Relaxed structures: PdWP2

In PdWP2, one P atom in 16 was replaced by S, As or Se. All runs used one cell of 32 atoms, in which the atoms and the lattice relaxed.

PdWP2 (P63/mmc), relaxed in SG4 (VASP):
{"group": "P6_3/mmc", "cell": {"a": 3.383, "c": 11.891}, "sites": [["P", "4f", "1/3", "2/3", 0.1265], ["Pd", "2a", 0, 0, 0], ["W", "2b", 0, 0, 0.25]]}

PdWP2 (P63/mmc), relaxed in r2SCAN+SOC (our DFT code):
{"group": "P6_3/mmc", "cell": {"a": 3.413, "c": 11.982}, "sites": [["P", "4f", "1/3", "2/3", 0.6282], ["Pd", "2a", 0, 0, 0], ["W", "2b", 0, 0, 0.25]]}

PdWP2 (P63/mmc), relaxed in HSE06 (our DFT code):
{"group": "P6_3/mmc", "cell": {"a": 3.376, "c": 12.046}, "sites": [["P", "4f", "1/3", "2/3", 0.628], ["Pd", "2a", 0, 0, 0], ["W", "2b", 0, 0, 0.25]]}

S substituting for P in PdWP2 (P63/mmc), 1 in 16, relaxed in r2SCAN (our DFT code):
{"group": "P3m1", "cell": {"a": 6.812, "c": 12.086}, "sites": [["P", "1a", 0, 0, 0.3786], ["P", "1c", "2/3", "1/3", 0.6345], ["P", "1c", "2/3", "1/3", 0.8548], ["P", "3d", 0.1672, 0.3345, 0.8756], ["P", "3d", 0.1676, 0.3353, 0.6257], ["P", "3d", 0.5001, 0.0001, 0.3722], ["P", "3d", 0.5035, 0.0069, 0.1304], ["Pd", "1b", "1/3", "2/3", 0.006], ["Pd", "1b", "1/3", "2/3", 0.4998], ["Pd", "3d", 0.3402, 0.1701, 0.5014], ["Pd", "3d", 0.3683, 0.1842, 0.989], ["S", "1a", 0, 0, 0.133], ["W", "1b", "1/3", "2/3", 0.2512], ["W", "1b", "1/3", "2/3", 0.7507], ["W", "3d", 0.3191, 0.1595, 0.7479], ["W", "3d", 0.3301, 0.1651, 0.255]]}

S substituting for P in PdWP2 (P63/mmc), 1 in 16, relaxed in PBEsol (our DFT code):
{"group": "P3m1", "cell": {"a": 6.772, "c": 11.964}, "sites": [["P", "1a", 0, 0, 0.3808], ["P", "1c", "2/3", "1/3", 0.6349], ["P", "1c", "2/3", "1/3", 0.8543], ["P", "3d", 0.1671, 0.3342, 0.8781], ["P", "3d", 0.1679, 0.3357, 0.6235], ["P", "3d", 0.5002, 0.0004, 0.373], ["P", "3d", 0.5035, 0.007, 0.1291], ["Pd", "1b", "1/3", "2/3", 0.0061], ["Pd", "1b", "1/3", "2/3", 0.4991], ["Pd", "3d", 0.3429, 0.1714, 0.5016], ["Pd", "3d", 0.3693, 0.1846, 0.9901], ["S", "1a", 0, 0, 0.1302], ["W", "1b", "1/3", "2/3", 0.2508], ["W", "1b", "1/3", "2/3", 0.7508], ["W", "3d", 0.3162, 0.1581, 0.7479], ["W", "3d", 0.3284, 0.1642, 0.2544]]}

S substituting for P in PdWP2 (P63/mmc), 1 in 16, relaxed in SG4 (VASP):
{"group": "P3m1", "cell": {"a": 6.745, "c": 11.997}, "sites": [["P", "1a", 0, 0, 0.3816], ["P", "1c", "2/3", "1/3", 0.6357], ["P", "1c", "2/3", "1/3", 0.8544], ["P", "3d", 0.1672, 0.3343, 0.8784], ["P", "3d", 0.1679, 0.3358, 0.623], ["P", "3d", 0.5003, 0.0006, 0.373], ["P", "3d", 0.5036, 0.0072, 0.1289], ["Pd", "1b", "1/3", "2/3", 0.0063], ["Pd", "1b", "1/3", "2/3", 0.4987], ["Pd", "3d", 0.3442, 0.1721, 0.5017], ["Pd", "3d", 0.3687, 0.1843, 0.9902], ["S", "1a", 0, 0, 0.1293], ["W", "1b", "1/3", "2/3", 0.2506], ["W", "1b", "1/3", "2/3", 0.7508], ["W", "3d", 0.3152, 0.1576, 0.7481], ["W", "3d", 0.3276, 0.1638, 0.2541]]}

S substituting for P in PdWP2 (P63/mmc), 1 in 16, relaxed in r2SCAN+SOC (our DFT code):
{"group": "P3m1", "cell": {"a": 6.809, "c": 12.095}, "sites": [["P", "1a", 0, 0, 0.3787], ["P", "1c", "2/3", "1/3", 0.6346], ["P", "1c", "2/3", "1/3", 0.8548], ["P", "3d", 0.1673, 0.3345, 0.8756], ["P", "3d", 0.1677, 0.3353, 0.6257], ["P", "3d", 0.5001, 0.0001, 0.3721], ["P", "3d", 0.5035, 0.007, 0.1304], ["Pd", "1b", "1/3", "2/3", 0.006], ["Pd", "1b", "1/3", "2/3", 0.4996], ["Pd", "3d", 0.3404, 0.1702, 0.5014], ["Pd", "3d", 0.3683, 0.1841, 0.989], ["S", "1a", 0, 0, 0.133], ["W", "1b", "1/3", "2/3", 0.2511], ["W", "1b", "1/3", "2/3", 0.7507], ["W", "3d", 0.3188, 0.1594, 0.748], ["W", "3d", 0.33, 0.165, 0.255]]}

S substituting for P in PdWP2 (P63/mmc), 1 in 16, relaxed in HSE06 (our DFT code):
{"group": "P3m1", "cell": {"a": 6.75, "c": 12.118}, "sites": [["P", "1a", 0, 0, 0.3788], ["P", "1c", "2/3", "1/3", 0.6356], ["P", "1c", "2/3", "1/3", 0.8544], ["P", "3d", 0.1675, 0.335, 0.8757], ["P", "3d", 0.1676, 0.3352, 0.6251], ["P", "3d", 0.5001, 0.0001, 0.3722], ["P", "3d", 0.5038, 0.0076, 0.1302], ["Pd", "1b", "1/3", "2/3", 0.0058], ["Pd", "1b", "1/3", "2/3", 0.4991], ["Pd", "3d", 0.341, 0.1705, 0.5013], ["Pd", "3d", 0.3672, 0.1836, 0.9894], ["S", "1a", 0, 0, 0.1337], ["W", "1b", "1/3", "2/3", 0.2509], ["W", "1b", "1/3", "2/3", 0.7505], ["W", "3d", 0.3172, 0.1586, 0.7483], ["W", "3d", 0.3301, 0.1651, 0.2549]]}

As substituting for P in PdWP2 (P63/mmc), 1 in 16, relaxed in r2SCAN (our DFT code):
{"group": "P3m1", "cell": {"a": 6.845, "c": 12.009}, "sites": [["As", "1a", 0, 0, 0.1234], ["P", "1a", 0, 0, 0.37], ["P", "1c", "2/3", "1/3", 0.6304], ["P", "1c", "2/3", "1/3", 0.8644], ["P", "3d", 0.001, 0.5005, 0.3745], ["P", "3d", 0.1669, 0.3338, 0.6276], ["P", "3d", 0.1672, 0.3344, 0.8726], ["P", "3d", 0.5011, 0.0023, 0.13], ["Pd", "1b", "1/3", "2/3", 0.0012], ["Pd", "1b", "1/3", "2/3", 0.5008], ["Pd", "3d", 0.3335, 0.1668, 0.5001], ["Pd", "3d", 0.3499, 0.175, 0.9943], ["W", "1b", "1/3", "2/3", 0.2521], ["W", "1b", "1/3", "2/3", 0.7507], ["W", "3d", 0.3278, 0.1639, 0.7493], ["W", "3d", 0.3398, 0.1699, 0.2539]]}

As substituting for P in PdWP2 (P63/mmc), 1 in 16, relaxed in PBEsol (our DFT code):
{"group": "P3m1", "cell": {"a": 6.807, "c": 11.887}, "sites": [["As", "1a", 0, 0, 0.1201], ["P", "1a", 0, 0, 0.3731], ["P", "1c", "2/3", "1/3", 0.6305], ["P", "1c", "2/3", "1/3", 0.8629], ["P", "3d", 0.0007, 0.5004, 0.3755], ["P", "3d", 0.1672, 0.3344, 0.6255], ["P", "3d", 0.1673, 0.3346, 0.8751], ["P", "3d", 0.5013, 0.0027, 0.1289], ["Pd", "1b", "1/3", "2/3", 0.0021], ["Pd", "1b", "1/3", "2/3", 0.5005], ["Pd", "3d", 0.3362, 0.1681, 0.5004], ["Pd", "3d", 0.3538, 0.1769, 0.9946], ["W", "1b", "1/3", "2/3", 0.252], ["W", "1b", "1/3", "2/3", 0.7508], ["W", "3d", 0.3247, 0.1623, 0.749], ["W", "3d", 0.3376, 0.1688, 0.2537]]}

As substituting for P in PdWP2 (P63/mmc), 1 in 16, relaxed in SG4 (VASP):
{"group": "P3m1", "cell": {"a": 6.771, "c": 11.951}, "sites": [["As", "1a", 0, 0, 0.1181], ["P", "1a", 0, 0, 0.3755], ["P", "1c", "2/3", "1/3", 0.6322], ["P", "1c", "2/3", "1/3", 0.8611], ["P", "3d", 0.0004, 0.5002, 0.3752], ["P", "3d", 0.1674, 0.3349, 0.6246], ["P", "3d", 0.1675, 0.3349, 0.876], ["P", "3d", 0.5018, 0.0036, 0.1293], ["Pd", "1b", "1/3", "2/3", 0.0027], ["Pd", "1b", "1/3", "2/3", 0.4997], ["Pd", "3d", 0.3388, 0.1694, 0.5006], ["Pd", "3d", 0.3567, 0.1783, 0.994], ["W", "1b", "1/3", "2/3", 0.2519], ["W", "1b", "1/3", "2/3", 0.7509], ["W", "3d", 0.3218, 0.1609, 0.7491], ["W", "3d", 0.335, 0.1675, 0.2541]]}

As substituting for P in PdWP2 (P63/mmc), 1 in 16, relaxed in r2SCAN+SOC (our DFT code):
{"group": "P3m1", "cell": {"a": 6.837, "c": 12.031}, "sites": [["As", "1a", 0, 0, 0.1235], ["P", "1a", 0, 0, 0.3703], ["P", "1c", "2/3", "1/3", 0.6303], ["P", "1c", "2/3", "1/3", 0.8644], ["P", "3d", 0.0011, 0.5005, 0.3746], ["P", "3d", 0.1669, 0.3338, 0.6276], ["P", "3d", 0.1672, 0.3344, 0.8726], ["P", "3d", 0.5012, 0.0024, 0.1301], ["Pd", "1b", "1/3", "2/3", 0.001], ["Pd", "1b", "1/3", "2/3", 0.5006], ["Pd", "3d", 0.3336, 0.1668, 0.5], ["Pd", "3d", 0.35, 0.175, 0.9941], ["W", "1b", "1/3", "2/3", 0.2522], ["W", "1b", "1/3", "2/3", 0.7507], ["W", "3d", 0.3279, 0.1639, 0.7493], ["W", "3d", 0.3396, 0.1698, 0.2541]]}

As substituting for P in PdWP2 (P63/mmc), 1 in 16, relaxed in HSE06 (our DFT code):
{"group": "P3m1", "cell": {"a": 6.766, "c": 12.085}, "sites": [["As", "1a", 0, 0, 0.123], ["P", "1a", 0, 0, 0.3715], ["P", "1c", "2/3", "1/3", 0.6303], ["P", "1c", "2/3", "1/3", 0.8648], ["P", "3d", 0.0011, 0.5005, 0.3744], ["P", "3d", 0.1669, 0.3339, 0.6274], ["P", "3d", 0.1672, 0.3344, 0.8726], ["P", "3d", 0.5013, 0.0026, 0.1301], ["Pd", "1b", "1/3", "2/3", 0.0005], ["Pd", "1b", "1/3", "2/3", 0.5002], ["Pd", "3d", 0.3341, 0.1671, 0.4999], ["Pd", "3d", 0.3489, 0.1745, 0.9943], ["W", "1b", "1/3", "2/3", 0.252], ["W", "1b", "1/3", "2/3", 0.7509], ["W", "3d", 0.3279, 0.164, 0.7497], ["W", "3d", 0.3383, 0.1692, 0.2539]]}

Se substituting for P in PdWP2 (P63/mmc), 1 in 16, relaxed in r2SCAN (our DFT code):
{"group": "P3m1", "cell": {"a": 6.829, "c": 12.112}, "sites": [["P", "1a", 0, 0, 0.3751], ["P", "1c", "2/3", "1/3", 0.634], ["P", "1c", "2/3", "1/3", 0.8529], ["P", "3d", 0.0011, 0.5006, 0.3749], ["P", "3d", 0.1673, 0.3346, 0.6258], ["P", "3d", 0.1678, 0.3356, 0.8745], ["P", "3d", 0.5036, 0.0073, 0.1315], ["Pd", "1b", "1/3", "2/3", 0.0063], ["Pd", "1b", "1/3", "2/3", 0.5013], ["Pd", "3d", 0.3372, 0.1686, 0.5016], ["Pd", "3d", 0.372, 0.186, 0.9877], ["Se", "1a", 0, 0, 0.125], ["W", "1b", "1/3", "2/3", 0.2529], ["W", "1b", "1/3", "2/3", 0.75], ["W", "3d", 0.3187, 0.1594, 0.7475], ["W", "3d", 0.3375, 0.1687, 0.2574]]}

Se substituting for P in PdWP2 (P63/mmc), 1 in 16, relaxed in PBEsol (our DFT code):
{"group": "P3m1", "cell": {"a": 6.789, "c": 11.988}, "sites": [["P", "1a", 0, 0, 0.3772], ["P", "1c", "2/3", "1/3", 0.6342], ["P", "1c", "2/3", "1/3", 0.852], ["P", "3d", 0.0009, 0.5004, 0.3758], ["P", "3d", 0.1676, 0.3351, 0.6237], ["P", "3d", 0.1677, 0.3355, 0.877], ["P", "3d", 0.5037, 0.0074, 0.1302], ["Pd", "1b", "1/3", "2/3", 0.0068], ["Pd", "1b", "1/3", "2/3", 0.5009], ["Pd", "3d", 0.3395, 0.1697, 0.5018], ["Pd", "3d", 0.3736, 0.1868, 0.9887], ["Se", "1a", 0, 0, 0.122], ["W", "1b", "1/3", "2/3", 0.2525], ["W", "1b", "1/3", "2/3", 0.7502], ["W", "3d", 0.3157, 0.1579, 0.7473], ["W", "3d", 0.3359, 0.168, 0.2568]]}

Se substituting for P in PdWP2 (P63/mmc), 1 in 16, relaxed in SG4 (VASP):
{"group": "P3m1", "cell": {"a": 6.764, "c": 12.019}, "sites": [["P", "1a", 0, 0, 0.3782], ["P", "1c", "2/3", "1/3", 0.6349], ["P", "1c", "2/3", "1/3", 0.8517], ["P", "3d", 0.0008, 0.5004, 0.3758], ["P", "3d", 0.1676, 0.3353, 0.6232], ["P", "3d", 0.1678, 0.3356, 0.8774], ["P", "3d", 0.5038, 0.0076, 0.1301], ["Pd", "1b", "1/3", "2/3", 0.0069], ["Pd", "1b", "1/3", "2/3", 0.5005], ["Pd", "3d", 0.3408, 0.1704, 0.5019], ["Pd", "3d", 0.3737, 0.1868, 0.9887], ["Se", "1a", 0, 0, 0.1209], ["W", "1b", "1/3", "2/3", 0.2523], ["W", "1b", "1/3", "2/3", 0.7502], ["W", "3d", 0.3146, 0.1573, 0.7475], ["W", "3d", 0.335, 0.1675, 0.2567]]}

Se substituting for P in PdWP2 (P63/mmc), 1 in 16, relaxed in r2SCAN+SOC (our DFT code):
{"group": "P3m1", "cell": {"a": 6.826, "c": 12.12}, "sites": [["P", "1a", 0, 0, 0.3752], ["P", "1c", "2/3", "1/3", 0.6341], ["P", "1c", "2/3", "1/3", 0.8528], ["P", "3d", 0.0011, 0.5006, 0.3749], ["P", "3d", 0.1673, 0.3346, 0.6258], ["P", "3d", 0.1678, 0.3357, 0.8745], ["P", "3d", 0.5037, 0.0073, 0.1315], ["Pd", "1b", "1/3", "2/3", 0.0064], ["Pd", "1b", "1/3", "2/3", 0.5011], ["Pd", "3d", 0.3373, 0.1687, 0.5015], ["Pd", "3d", 0.3721, 0.186, 0.9877], ["Se", "1a", 0, 0, 0.125], ["W", "1b", "1/3", "2/3", 0.2528], ["W", "1b", "1/3", "2/3", 0.75], ["W", "3d", 0.3185, 0.1593, 0.7475], ["W", "3d", 0.3374, 0.1687, 0.2574]]}

Se substituting for P in PdWP2 (P63/mmc), 1 in 16, relaxed in HSE06 (our DFT code):
{"group": "P3m1", "cell": {"a": 6.766, "c": 12.145}, "sites": [["P", "1a", 0, 0, 0.3757], ["P", "1c", "2/3", "1/3", 0.635], ["P", "1c", "2/3", "1/3", 0.8527], ["P", "3d", 0.001, 0.5005, 0.3748], ["P", "3d", 0.1673, 0.3346, 0.6252], ["P", "3d", 0.168, 0.336, 0.8747], ["P", "3d", 0.5039, 0.0079, 0.1315], ["Pd", "1b", "1/3", "2/3", 0.006], ["Pd", "1b", "1/3", "2/3", 0.5006], ["Pd", "3d", 0.3383, 0.1692, 0.5014], ["Pd", "3d", 0.3712, 0.1856, 0.9881], ["Se", "1a", 0, 0, 0.1253], ["W", "1b", "1/3", "2/3", 0.2525], ["W", "1b", "1/3", "2/3", 0.7501], ["W", "3d", 0.317, 0.1585, 0.748], ["W", "3d", 0.3366, 0.1683, 0.257]]}
